Relaxed structures: Fm-3m NaCl(100) on Pm-3m LaAlO3(100)

4 cells of NaCl(100) on 4 of LaAlO3(100), with [01-1] along [010]; the film is strained by −3.8% and −3.8% in the plane and +1.7% along its normal. The learned potential PET-MAD placed the film on the substrate, for up to three pairs of terminations. DFT then relaxed up to 6 Å on each side of the interface, with the rest of the substrate held and the rest of the film rigid, and the same atoms of each slab alone.

The interface (20 Al, 28 Cl, 20 La, 28 Na and 60 O atoms), relaxed in r2SCAN+rVV10:
156
Lattice="7.5497 0 0 0 7.5497 0 0 0 51.2" pbc="T T F"
O 5.663 3.775 6.774
O 1.887 1.883 8.08
La 3.934 3.773 8.068
La 7.397 3.777 8.066
O 1.878 5.673 8.081
O 5.656 1.515 8.229
O 5.662 6.032 8.23
La 3.807 -0.001 8.348
La 7.521 7.549 8.348
O 5.663 3.773 9.859
O 1.889 0 10.046
Al 1.887 1.929 10.011
Al 1.886 5.62 10.011
O 0 1.873 10.061
O 3.774 1.874 10.064
Al 5.662 1.863 10.09
O 1.887 3.775 10.145
O 0 5.674 10.066
O 3.774 5.673 10.061
Al 5.662 5.685 10.09
O 5.662 7.548 10.352
La 0.033 0.003 11.983
La 3.739 0.002 11.983
O 1.886 1.855 11.96
O 5.664 2.01 11.962
La 0.015 3.777 11.953
La 3.756 3.777 11.951
O 5.661 5.537 11.961
O 1.888 5.694 11.96
O 1.887 0 13.848
O 5.662 0 13.848
O 0 1.887 13.848
Al 1.887 1.887 13.848
O 3.775 1.887 13.848
Al 5.662 1.887 13.848
O 1.887 3.775 13.848
O 5.662 3.775 13.848
O 0 5.662 13.848
Al 1.887 5.662 13.848
O 3.775 5.662 13.848
Al 5.662 5.662 13.848
La 0 0 15.736
La 3.775 0 15.736
O 1.887 1.887 15.736
O 5.662 1.887 15.736
La 0 3.775 15.736
La 3.775 3.775 15.736
O 1.887 5.662 15.736
O 5.662 5.662 15.736
O 1.887 0 17.623
O 5.662 0 17.623
O 0 1.887 17.623
Al 1.887 1.887 17.623
O 3.775 1.887 17.623
Al 5.662 1.887 17.623
O 1.887 3.775 17.623
O 5.662 3.775 17.623
O 0 5.662 17.623
Al 1.887 5.662 17.623
O 3.775 5.662 17.623
Al 5.662 5.662 17.623
La 0 0 19.511
La 3.775 0 19.511
O 1.887 1.887 19.511
O 5.662 1.887 19.511
La 0 3.775 19.511
La 3.775 3.775 19.511
O 1.887 5.662 19.511
O 5.662 5.662 19.511
O 5.66 3.775 21.291
O 1.885 0 21.367
O 0.001 1.873 21.4
Al 1.887 1.876 21.385
O 3.774 1.869 21.4
Al 5.662 1.914 21.413
O 1.889 3.775 21.421
Al 5.662 5.636 21.413
O 0.001 5.677 21.4
Al 1.887 5.674 21.385
O 3.774 5.681 21.4
O 5.664 0 21.533
La 0.063 0 23.305
La 3.712 0 23.305
O 1.888 1.833 23.282
O 5.662 2.123 23.325
La 0.065 3.775 23.289
La 3.711 3.775 23.289
O 5.663 5.427 23.325
O 1.887 5.718 23.282
O 5.662 0 24.979
Al 5.662 1.727 25.123
O 3.855 2.022 25.147
O 7.47 2.021 25.147
O 1.887 3.775 25.083
O 3.854 5.529 25.147
O 7.47 5.529 25.147
Al 5.662 5.824 25.123
O 1.888 0.001 25.157
Al 1.888 1.917 25.169
Al 1.888 5.633 25.169
Na 0.11 3.775 27.02
Na 3.666 3.775 27.024
Na 0.046 0 27.066
Na 3.729 0.001 27.069
Cl 5.663 1.955 27.522
Cl 5.663 5.596 27.522
Cl 1.887 1.882 27.621
Cl 1.888 5.668 27.621
Cl 3.785 0.002 30.258
Cl 7.54 0.002 30.259
Cl 0 3.777 30.293
Cl 3.775 3.776 30.292
Na 1.887 1.889 30.384
Na 5.663 1.897 30.362
Na 1.887 5.665 30.384
Na 5.662 5.657 30.362
Na 0 0.002 33.144
Na 3.775 0.002 33.144
Cl 1.887 1.89 33.144
Cl 5.662 1.89 33.144
Na 0 3.777 33.144
Na 3.775 3.777 33.144
Cl 1.887 5.664 33.144
Cl 5.662 5.664 33.144
Cl 0 0.002 35.966
Cl 3.775 0.002 35.966
Na 1.887 1.89 35.966
Na 5.662 1.89 35.966
Cl 0 3.777 35.966
Cl 3.775 3.777 35.966
Na 1.887 5.664 35.966
Na 5.662 5.664 35.966
Na 0 0.002 38.788
Na 3.775 0.002 38.788
Cl 1.887 1.89 38.788
Cl 5.662 1.89 38.788
Na 0 3.777 38.788
Na 3.775 3.777 38.788
Cl 1.887 5.664 38.788
Cl 5.662 5.664 38.788
Cl 0.006 0.003 41.594
Cl 3.78 0.003 41.594
Na 1.893 1.891 41.632
Na 5.668 1.891 41.632
Cl 0.006 3.778 41.594
Cl 3.78 3.778 41.594
Na 1.893 5.666 41.632
Na 5.668 5.666 41.632
Na 0.004 0.002 44.362
Na 3.779 0.002 44.362
Na 0.004 3.777 44.362
Na 3.779 3.777 44.362
Cl 1.892 1.889 44.487
Cl 5.667 1.889 44.487
Cl 1.892 5.664 44.487
Cl 5.667 5.664 44.487

The strained slab of Fm-3m NaCl(100) alone (28 Cl and 28 Na atoms), relaxed in r2SCAN+rVV10:
56
Lattice="7.5497 0 0 0 7.5497 0 0 0 30.24" pbc="T T F"
Cl 1.892 1.886 6.606
Cl 5.666 1.885 6.602
Cl 1.892 5.66 6.604
Cl 5.667 5.659 6.606
Na 3.778 0 6.73
Na 0.003 3.775 6.73
Na 3.779 3.774 6.723
Na 0.004 7.549 6.723
Na 1.889 1.888 9.45
Na 5.665 1.888 9.446
Na 1.889 5.662 9.443
Cl 3.778 0 9.495
Cl 0.002 3.773 9.492
Cl 3.777 3.774 9.487
Na 5.663 5.663 9.452
Cl 0.004 7.548 9.488
Na 0.001 0.003 12.296
Na 3.776 0.003 12.296
Cl 1.888 1.89 12.296
Cl 5.663 1.89 12.296
Na 0.001 3.778 12.296
Na 3.776 3.778 12.296
Cl 1.888 5.665 12.296
Cl 5.663 5.665 12.296
Cl 0.001 0.003 15.117
Cl 3.776 0.003 15.117
Na 1.888 1.89 15.117
Na 5.663 1.89 15.117
Cl 0.001 3.778 15.117
Cl 3.776 3.778 15.117
Na 1.888 5.665 15.117
Na 5.663 5.665 15.117
Na 0.001 0.003 17.939
Na 3.776 0.003 17.939
Cl 1.888 1.89 17.939
Cl 5.663 1.89 17.939
Na 0.001 3.778 17.939
Na 3.776 3.778 17.939
Cl 1.888 5.665 17.939
Cl 5.663 5.665 17.939
Cl 0.006 0.004 20.746
Cl 3.781 0.004 20.746
Cl 0.006 3.779 20.746
Cl 3.781 3.779 20.746
Na 1.894 1.892 20.783
Na 5.669 1.892 20.783
Na 1.894 5.667 20.783
Na 5.669 5.667 20.783
Na 0.005 0.003 23.513
Na 3.78 0.003 23.513
Na 0.005 3.777 23.513
Na 3.78 3.777 23.513
Cl 1.893 1.89 23.638
Cl 5.668 1.89 23.638
Cl 1.893 5.665 23.638
Cl 5.668 5.665 23.638

The interface (20 Al, 28 Cl, 20 La, 28 Na and 60 O atoms), relaxed in r2SCAN+rVV10:
156
Lattice="7.5497 0 0 0 7.5497 0 0 0 50.4" pbc="T T F"
O 0.111 2.016 6.739
O 3.663 2.019 6.738
O 0.109 5.532 6.739
O 3.662 5.53 6.739
Al 5.663 1.917 6.793
O 5.663 3.774 6.839
Al 5.663 5.633 6.793
O 5.662 7.549 6.751
Al 1.887 1.713 6.898
Al 1.886 5.838 6.899
O 1.888 0 7.029
La 3.849 0.001 8.62
La 7.475 0.002 8.619
O 5.661 1.831 8.635
O 1.887 2.134 8.643
La 3.841 3.777 8.614
La 7.483 3.776 8.614
O 1.887 5.41 8.642
O 5.661 5.715 8.636
O 1.886 7.548 10.408
Al 1.888 1.913 10.526
O 3.782 1.868 10.523
Al 5.662 1.879 10.544
O 7.543 1.874 10.523
O 5.661 3.774 10.493
Al 1.888 5.634 10.526
O 3.781 5.678 10.523
Al 5.662 5.668 10.544
O 7.543 5.672 10.523
O 5.666 7.549 10.553
O 1.892 3.774 10.659
La 0 0 12.406
La 3.775 0 12.406
O 1.887 1.887 12.406
O 5.662 1.887 12.406
La 0 3.775 12.406
La 3.775 3.775 12.406
O 1.887 5.662 12.406
O 5.662 5.662 12.406
O 1.887 0 14.294
O 5.662 0 14.294
O 0 1.887 14.294
Al 1.887 1.887 14.294
O 3.775 1.887 14.294
Al 5.662 1.887 14.294
O 1.887 3.775 14.294
O 5.662 3.775 14.294
O 0 5.662 14.294
Al 1.887 5.662 14.294
O 3.775 5.662 14.294
Al 5.662 5.662 14.294
La 0 0 16.181
La 3.775 0 16.181
O 1.887 1.887 16.181
O 5.662 1.887 16.181
La 0 3.775 16.181
La 3.775 3.775 16.181
O 1.887 5.662 16.181
O 5.662 5.662 16.181
O 1.887 0 18.068
O 5.662 0 18.068
O 0 1.887 18.068
Al 1.887 1.887 18.068
O 3.775 1.887 18.068
Al 5.662 1.887 18.068
O 1.887 3.775 18.068
O 5.662 3.775 18.068
O 0 5.662 18.068
Al 1.887 5.662 18.068
O 3.775 5.662 18.068
Al 5.662 5.662 18.068
La 3.796 0.001 19.937
La 7.528 0.001 19.937
O 5.662 1.855 19.969
O 1.887 1.999 19.961
La 3.778 3.776 19.964
La 7.547 3.776 19.964
O 1.887 5.551 19.961
O 5.662 5.695 19.969
O 1.89 0 21.576
Al 1.887 1.864 21.846
O 5.665 3.774 21.803
Al 1.887 5.686 21.845
O 3.779 1.888 21.872
Al 5.662 1.919 21.907
O 7.545 1.883 21.872
Al 5.662 5.63 21.907
O 3.779 5.661 21.872
O 7.544 5.667 21.872
O 5.66 7.549 21.898
O 1.884 3.775 22.011
La 0.034 0 23.601
La 3.741 0 23.601
O 1.889 1.502 23.716
O 1.888 6.048 23.714
La 0.069 3.776 23.791
La 3.695 3.775 23.792
O 5.662 1.915 23.89
O 5.663 5.634 23.891
O 1.883 3.776 24.983
Na 1.884 2.102 26.507
Na 1.884 5.442 26.516
Na 5.66 1.805 26.592
Na 5.66 5.739 26.583
Cl 0.069 7.547 26.585
Cl 3.701 7.547 26.585
Cl 4 3.772 26.917
Cl 7.318 3.772 26.919
Cl 5.658 1.832 29.547
Cl 1.883 1.897 29.477
Cl 1.883 5.647 29.477
Cl 5.658 5.712 29.546
Na 0.026 7.547 29.541
Na 3.74 7.547 29.541
Na 3.804 3.772 29.598
Na 7.512 3.772 29.599
Na 1.883 1.884 32.363
Na 5.657 1.884 32.363
Cl 3.77 3.772 32.363
Cl 7.545 3.772 32.363
Na 1.883 5.659 32.363
Na 5.657 5.659 32.363
Cl 3.77 7.547 32.363
Cl 7.545 7.547 32.363
Cl 1.883 1.884 35.185
Cl 5.657 1.884 35.185
Na 3.77 3.772 35.185
Na 7.545 3.772 35.185
Cl 1.883 5.659 35.185
Cl 5.657 5.659 35.185
Na 3.77 7.547 35.185
Na 7.545 7.547 35.185
Na 1.883 1.884 38.007
Na 5.657 1.884 38.007
Cl 3.77 3.772 38.007
Cl 7.545 3.772 38.007
Na 1.883 5.659 38.007
Na 5.657 5.659 38.007
Cl 3.77 7.547 38.007
Cl 7.545 7.547 38.007
Cl 1.888 1.885 40.813
Cl 5.663 1.885 40.813
Cl 1.888 5.66 40.813
Cl 5.663 5.66 40.813
Na 0.001 3.773 40.851
Na 3.775 3.773 40.851
Na 0.001 7.548 40.851
Na 3.775 7.548 40.851
Na 1.886 1.884 43.581
Na 5.661 1.884 43.581
Na 1.886 5.659 43.581
Na 5.661 5.659 43.581
Cl 0 3.771 43.705
Cl 3.775 3.771 43.705
Cl 0 7.546 43.705
Cl 3.775 7.546 43.705

The interface (20 Al, 28 Cl, 20 La, 28 Na and 60 O atoms), relaxed in r2SCAN+rVV10:
156
Lattice="7.5497 0 0 0 7.5497 0 0 0 51.84" pbc="T T F"
O 5.934 1.886 6.56
O 5.935 5.662 6.561
La 7.214 0.001 6.771
La 7.213 3.775 6.771
O 1.81 0 8.252
O 1.813 3.774 8.253
O 0.097 1.887 8.406
Al 5.506 1.888 8.404
O 0.097 5.66 8.406
Al 5.505 5.664 8.403
O 5.719 0 8.545
O 5.716 3.775 8.544
Al 1.943 1.887 8.59
O 3.734 1.888 8.645
Al 1.943 5.662 8.589
O 3.733 5.665 8.644
La 3.81 0.002 10.335
La 3.811 3.779 10.334
La 7.515 0.005 10.369
O 1.842 1.884 10.39
O 5.708 1.887 10.357
La 7.513 3.778 10.369
O 1.843 5.661 10.39
O 5.706 5.66 10.357
O 1.887 0 12.255
O 5.662 0 12.255
O 0 1.887 12.255
Al 1.887 1.887 12.255
O 3.775 1.887 12.255
Al 5.662 1.887 12.255
O 1.887 3.775 12.255
O 5.662 3.775 12.255
O 0 5.662 12.255
Al 1.887 5.662 12.255
O 3.775 5.662 12.255
Al 5.662 5.662 12.255
La 0 0 14.142
La 3.775 0 14.142
O 1.887 1.887 14.142
O 5.662 1.887 14.142
La 0 3.775 14.142
La 3.775 3.775 14.142
O 1.887 5.662 14.142
O 5.662 5.662 14.142
O 1.887 0 16.03
O 5.662 0 16.03
O 0 1.887 16.03
Al 1.887 1.887 16.03
O 3.775 1.887 16.03
Al 5.662 1.887 16.03
O 1.887 3.775 16.03
O 5.662 3.775 16.03
O 0 5.662 16.03
Al 1.887 5.662 16.03
O 3.775 5.662 16.03
Al 5.662 5.662 16.03
La 0 0 17.917
La 3.775 0 17.917
O 1.887 1.887 17.917
O 5.662 1.887 17.917
La 0 3.775 17.917
La 3.775 3.775 17.917
O 1.887 5.662 17.917
O 5.662 5.662 17.917
O 1.867 0 19.824
O 5.686 0 19.797
O 0.007 1.908 19.826
Al 1.886 1.888 19.811
O 3.77 1.867 19.788
Al 5.667 1.887 19.796
O 1.907 3.775 19.821
O 5.644 3.775 19.799
O 0.007 5.642 19.826
Al 1.886 5.662 19.811
O 3.77 5.683 19.789
Al 5.667 5.662 19.796
La 0.035 0.001 21.741
La 3.747 0.001 21.676
O 1.944 1.89 21.723
O 5.612 1.885 21.669
La 0.036 3.776 21.745
La 3.747 3.775 21.679
O 1.944 5.66 21.723
O 5.612 5.665 21.669
O 1.961 0.001 23.516
Al 5.715 1.888 23.463
O 7.508 1.882 23.469
O 1.952 3.775 23.52
Al 5.715 5.663 23.463
O 7.508 5.668 23.469
O 5.576 0 23.739
Al 1.752 1.887 23.661
O 3.882 1.892 23.714
O 5.587 3.775 23.733
Al 1.752 5.663 23.661
O 3.882 5.658 23.713
La 3.52 0 25.298
La 3.517 3.775 25.3
O 2.11 1.887 25.502
O 2.11 5.663 25.502
Na 0.526 1.888 27.036
Na 0.526 5.665 27.035
Cl 5.933 0.001 27.489
Cl 5.931 3.776 27.483
Cl 2.369 0 28.298
Cl 2.368 3.776 28.297
Na 4.272 1.889 28.538
Na 4.273 5.663 28.538
Na 2.332 0 31.086
Na 2.332 3.774 31.087
Na 6.215 0 31.236
Cl 0.477 1.887 31.166
Cl 4.304 1.887 31.181
Na 6.215 3.774 31.238
Cl 0.477 5.662 31.165
Cl 4.304 5.662 31.181
Cl 2.402 0 33.999
Cl 6.177 0 33.999
Na 0.515 1.887 33.999
Na 4.289 1.887 33.999
Cl 2.402 3.774 33.999
Cl 6.177 3.774 33.999
Na 0.515 5.662 33.999
Na 4.289 5.662 33.999
Na 2.402 0 36.821
Na 6.177 0 36.821
Cl 0.515 1.887 36.821
Cl 4.289 1.887 36.821
Na 2.402 3.774 36.821
Na 6.177 3.774 36.821
Cl 0.515 5.662 36.821
Cl 4.289 5.662 36.821
Cl 2.402 0 39.643
Cl 6.177 0 39.643
Na 0.515 1.887 39.643
Na 4.289 1.887 39.643
Cl 2.402 3.774 39.643
Cl 6.177 3.774 39.643
Na 0.515 5.662 39.643
Na 4.289 5.662 39.643
Cl 0.52 1.888 42.45
Cl 4.295 1.888 42.45
Cl 0.52 5.663 42.45
Cl 4.295 5.663 42.45
Na 2.407 0.001 42.487
Na 6.182 0.001 42.487
Na 2.407 3.776 42.487
Na 6.182 3.776 42.487
Na 0.518 1.887 45.217
Na 4.293 1.887 45.217
Na 0.518 5.662 45.217
Na 4.293 5.662 45.217
Cl 2.406 3.774 45.342
Cl 6.181 3.774 45.342
Cl 2.406 7.549 45.342
Cl 6.181 7.549 45.342
